Relaxed structures: Fd-3m C(100) on Fm-3m MnSe(100)

9 cells of C(100) on 2 of MnSe(100), with [01-1] along [01-1]; the film is strained by +1.2% and +1.1% in the plane and −0.2% along its normal. The learned potential PET-MAD placed the film on the substrate, for up to three pairs of terminations. DFT then relaxed up to 6 Å on each side of the interface, with the rest of the substrate held and the rest of the film rigid, and the same atoms of each slab alone.

The strained slab of Fd-3m C(100) alone (C144H18), relaxed in r2SCAN+rVV10:
162
Lattice="0 7.63 0 -7.6391 0 0 0 0 28" pbc="T T F"
C -7.086 1.906 6.87
C -7.086 4.447 6.868
C -7.088 6.99 6.868
C -3.726 4.452 7.05
C -3.727 6.993 7.049
C -3.728 1.907 7.05
C -2.349 1.908 7.062
C -2.346 4.451 7.063
C -2.348 6.994 7.062
C -6.784 0.632 7.619
C -6.783 3.178 7.623
C -6.785 5.718 7.621
C -4.188 0.634 7.742
C -1.874 0.636 7.731
C -4.187 3.18 7.743
C -1.875 3.179 7.732
C -4.189 5.722 7.744
C -1.874 5.723 7.732
C -0.54 0.635 8.546
C -0.54 3.175 8.547
C -0.54 5.723 8.548
C -5.529 0.636 8.554
C -5.527 3.177 8.558
C -5.53 5.723 8.558
C -3.033 0.636 8.782
C -3.032 3.18 8.786
C -3.032 5.723 8.784
C -5.546 1.905 9.469
C -0.483 1.904 9.46
C -5.549 4.45 9.467
C -0.483 4.449 9.456
C -5.546 6.996 9.468
C -0.484 6.995 9.46
C -3.026 1.907 9.61
C -3.025 4.452 9.612
C -3.026 6.994 9.61
C -6.834 1.908 10.366
C -4.304 1.908 10.426
C -1.742 1.909 10.421
C -6.837 4.452 10.366
C -4.306 4.452 10.424
C -1.74 4.452 10.42
C -6.835 6.995 10.365
C -4.305 6.995 10.426
C -1.743 6.995 10.421
C -6.84 0.637 11.292
C -4.294 0.637 11.292
C -1.747 0.637 11.292
C -6.84 3.18 11.292
C -4.294 3.18 11.292
C -1.747 3.18 11.292
C -6.84 5.723 11.292
C -4.294 5.723 11.292
C -1.747 5.723 11.292
C -5.567 0.637 12.18
C -3.021 0.637 12.18
C -0.474 0.637 12.18
C -5.567 3.18 12.18
C -3.021 3.18 12.18
C -0.474 3.18 12.18
C -5.567 5.723 12.18
C -3.021 5.723 12.18
C -0.474 5.723 12.18
C -5.567 1.908 13.068
C -3.021 1.908 13.068
C -0.474 1.908 13.068
C -5.567 4.452 13.068
C -3.021 4.452 13.068
C -0.474 4.452 13.068
C -5.567 6.995 13.068
C -3.021 6.995 13.068
C -0.474 6.995 13.068
C -6.84 1.908 13.955
C -4.294 1.908 13.955
C -1.747 1.908 13.955
C -6.84 4.452 13.955
C -4.294 4.452 13.955
C -1.747 4.452 13.955
C -6.84 6.995 13.955
C -4.294 6.995 13.955
C -1.747 6.995 13.955
C -6.84 0.637 14.843
C -4.294 0.637 14.843
C -1.747 0.637 14.843
C -6.84 3.18 14.843
C -4.294 3.18 14.843
C -1.747 3.18 14.843
C -6.84 5.723 14.843
C -4.294 5.723 14.843
C -1.747 5.723 14.843
C -5.567 0.637 15.731
C -3.021 0.637 15.731
C -0.474 0.637 15.731
C -5.567 3.18 15.731
C -3.021 3.18 15.731
C -0.474 3.18 15.731
C -5.567 5.723 15.731
C -3.021 5.723 15.731
C -0.474 5.723 15.731
C -5.567 1.909 16.614
C -3.02 1.909 16.614
C -0.474 1.909 16.614
C -5.567 4.452 16.614
C -3.02 4.452 16.614
C -0.474 4.452 16.614
C -5.567 6.995 16.614
C -3.02 6.995 16.614
C -0.474 6.995 16.614
C -6.84 1.909 17.499
C -4.293 1.909 17.499
C -1.747 1.909 17.499
C -6.84 4.452 17.499
C -4.293 4.452 17.499
C -1.747 4.452 17.499
C -6.84 6.995 17.499
C -4.293 6.995 17.499
C -1.747 6.995 17.499
C -6.842 0.637 18.38
C -4.295 0.637 18.38
C -1.749 0.637 18.38
C -6.842 3.18 18.38
C -4.295 3.18 18.38
C -1.749 3.18 18.38
C -6.842 5.724 18.38
C -4.295 5.724 18.38
C -1.749 5.724 18.38
C -5.572 0.637 19.278
C -3.026 0.637 19.278
C -0.48 0.637 19.278
C -5.572 3.181 19.278
C -3.026 3.181 19.278
C -0.48 3.181 19.278
C -5.572 5.724 19.278
C -3.026 5.724 19.278
C -0.48 5.724 19.278
C -5.418 1.909 20.11
C -2.872 1.909 20.11
C -0.325 1.909 20.11
C -5.418 4.452 20.11
C -2.872 4.452 20.11
C -0.325 4.452 20.11
C -5.418 6.996 20.11
C -2.872 6.996 20.11
C -0.325 6.996 20.11
H -6.959 1.906 20.37
H -4.412 1.906 20.37
H -1.866 1.906 20.37
H -6.959 4.449 20.37
H -4.412 4.449 20.37
H -1.866 4.449 20.37
H -6.959 6.992 20.37
H -4.412 6.992 20.37
H -1.866 6.992 20.37
H -5.827 1.91 21.121
H -3.281 1.91 21.121
H -0.734 1.91 21.121
H -5.827 4.453 21.121
H -3.281 4.453 21.121
H -0.734 4.453 21.121
H -5.827 6.996 21.121
H -3.281 6.996 21.121
H -0.734 6.996 21.121
